Relaxed surfaces of BiTeBr (Pmmn)

Miller indices refer to the conventional cell with roughly a = 4.3 Å, b = 6.2 Å, c = 8.1 Å. A slab's termination, or an adsorbate's site, needn't be the most stable one. Unless it was free, the lattice is the bulk crystal's, which may come from another functional.

A (001) slab (4 Bi, 4 Br and 4 Te atoms), relaxed in r2SCAN+rVV10:
12
Lattice="4.2496 0 0 0 6.2385 0 0 0 28.7578" pbc="T T F"
Br 3.187 1.56 7.292
Te 1.062 4.679 9.114
Bi 1.062 1.56 9.329
Bi 3.187 4.679 11.338
Te 3.187 1.56 11.553
Br 1.062 4.679 13.383
Br 3.187 1.56 15.374
Te 1.062 4.679 17.205
Bi 1.062 1.56 17.42
Bi 3.187 4.679 19.429
Te 3.187 1.56 19.643
Br 1.062 4.679 21.466

A (012) slab (10 Bi, 10 Br and 10 Te atoms), relaxed in r2SCAN+rVV10:
30
Lattice="4.2496 0 0 0 14.869 0 0 0 31.6894" pbc="T T F"
Br 1.062 1.075 7.185
Te 3.187 12.309 7.254
Bi 3.187 14.805 8.854
Bi 1.062 11.255 9.201
Te 3.187 2.794 10.577
Br 1.062 6.475 10.669
Te 1.062 13.69 10.847
Br 3.187 10.066 10.866
Bi 3.187 5.301 12.333
Bi 1.062 1.651 12.481
Te 3.187 8.004 14.029
Br 1.062 11.691 14.082
Br 3.187 0.487 14.164
Te 1.062 4.117 14.254
Bi 3.187 10.545 15.763
Bi 1.062 6.832 15.927
Te 3.187 13.259 17.435
Br 1.062 2.021 17.525
Br 3.187 5.685 17.607
Te 1.062 9.373 17.661
Bi 3.187 0.857 19.209
Bi 1.062 12.076 19.356
Te 3.187 3.687 20.843
Br 1.062 7.311 20.823
Br 3.187 10.902 21.021
Te 1.062 14.583 21.113
Bi 3.187 6.122 22.489
Bi 1.062 2.572 22.836
Te 1.062 5.068 24.435
Br 3.187 1.432 24.505

A (011) slab (6 Bi, 6 Br and 6 Te atoms), relaxed in r2SCAN+rVV10:
18
Lattice="4.2496 0 0 0 10.2142 0 0 0 28.2356" pbc="T T F"
Te 3.187 5.612 7.171
Br 1.062 9.149 8.302
Bi 1.062 3.973 8.687
Bi 3.187 7.479 9.464
Br 3.187 2.311 9.876
Te 1.062 5.786 10.983
Te 3.187 9.45 12.198
Br 1.062 2.744 13.397
Bi 1.062 7.764 13.685
Bi 3.187 1.074 14.551
Br 3.187 6.094 14.839
Te 1.062 9.602 16.038
Te 3.187 3.051 17.253
Br 1.062 6.526 18.36
Bi 1.062 1.358 18.772
Bi 3.187 4.865 19.549
Br 3.187 9.903 19.933
Te 1.062 3.226 21.064
